Relaxed structures from a DFT study of these cases:
- bulk wurtzite Ga0.67Sc0.33N; ordered alloy with zigzag chains of the rarer cation, stress-free
- bulk rock-salt NbN; stress-free
- a shorted capacitor of wurtzite Ga0.67Sc0.33N (0001) between N-ended NbN(111) electrodes; 8 cation planes thick, ordered alloy with zigzag chains of the rarer cation, rock-salt NbN strained to fit the film, abrupt single-domain model

They can include metastable forms, forms that only their symmetry keeps from distorting, and reference structures, such as a clean host or a free molecule. Many lattices were held, and may come from another functional. Learned potentials proposed many of the starting structures, and made any amorphous part.

A periodic stack of film and electrode (16 Ga, 36 N, 9 Nb and 8 Sc atoms), relaxed in r2SCAN+rVV10 with its third lattice vector free:
69
Lattice="5.7246 0 0 -2.8623 4.9581 0 -0.8512 -1.6909 29.8798" pbc="T T T"
Ga 2.818 1.642 0.099
Ga -0.045 3.283 0.099
N 5.532 -0.017 2.023
N 2.926 1.805 2.005
N 0.064 3.12 2.006
Sc 1.899 -0.016 2.397
Ga -0.99 1.645 2.652
Ga 1.873 3.279 2.652
N 1.961 -0.015 4.6
N -1.049 1.728 4.587
N 1.814 3.2 4.587
Sc -0.055 -0.015 5.151
Ga 2.824 1.648 5.179
Ga -0.038 3.28 5.177
N 2.9 1.73 7.139
N 0.037 3.203 7.138
N -0.097 -0.012 7.278
Sc 1.937 -0.012 7.755
Ga -0.985 1.674 7.767
Ga 1.878 3.261 7.766
N -1.048 1.74 9.724
N 1.814 3.197 9.724
N 1.961 -0.011 9.882
Sc -0.084 -0.011 10.331
Ga 2.843 1.68 10.363
Ga -0.02 3.257 10.363
N 2.918 1.745 12.312
N 0.055 3.19 12.311
N -0.1 -0.012 12.48
Sc 1.959 -0.012 12.899
Ga -0.979 1.686 12.959
Ga 1.881 3.248 12.959
N -1.056 1.762 14.903
N 1.805 3.17 14.903
N 1.991 -0.013 15.038
Sc -0.081 -0.013 15.404
Ga 2.848 1.676 15.559
Ga -0.014 3.256 15.56
N -0.136 -0.008 17.503
N 2.912 1.755 17.515
N 0.049 3.187 17.52
Sc 1.892 -0.008 18.014
Ga -0.96 1.64 18.113
Ga 1.894 3.305 18.115
N 1.916 0.044 20.109
N -0.999 1.677 20.079
N 1.94 3.292 20.082
Nb 2.978 1.848 20.964
Nb 0.151 0.017 21.173
Nb -0.042 3.434 21.207
N 3.848 -0.003 22.311
N 0.881 1.708 22.303
N -1.952 3.256 22.275
Nb 1.84 -0.032 23.409
Nb -0.876 1.338 23.653
Nb 1.55 3.255 23.665
N 2.851 1.729 24.533
N -0.05 -0.146 24.685
N -0.144 3.239 24.669
Nb -1.956 3.25 25.631
N 1.882 -0.083 26.888
N -0.993 1.64 26.887
N 1.944 3.248 27.13
Nb 3.789 -0.021 27.233
Nb 0.926 1.57 27.229
N 3.777 0.102 29.194
N 0.914 1.44 29.19
Sc 1.969 3.249 29.77
N -1.769 3.251 29.834
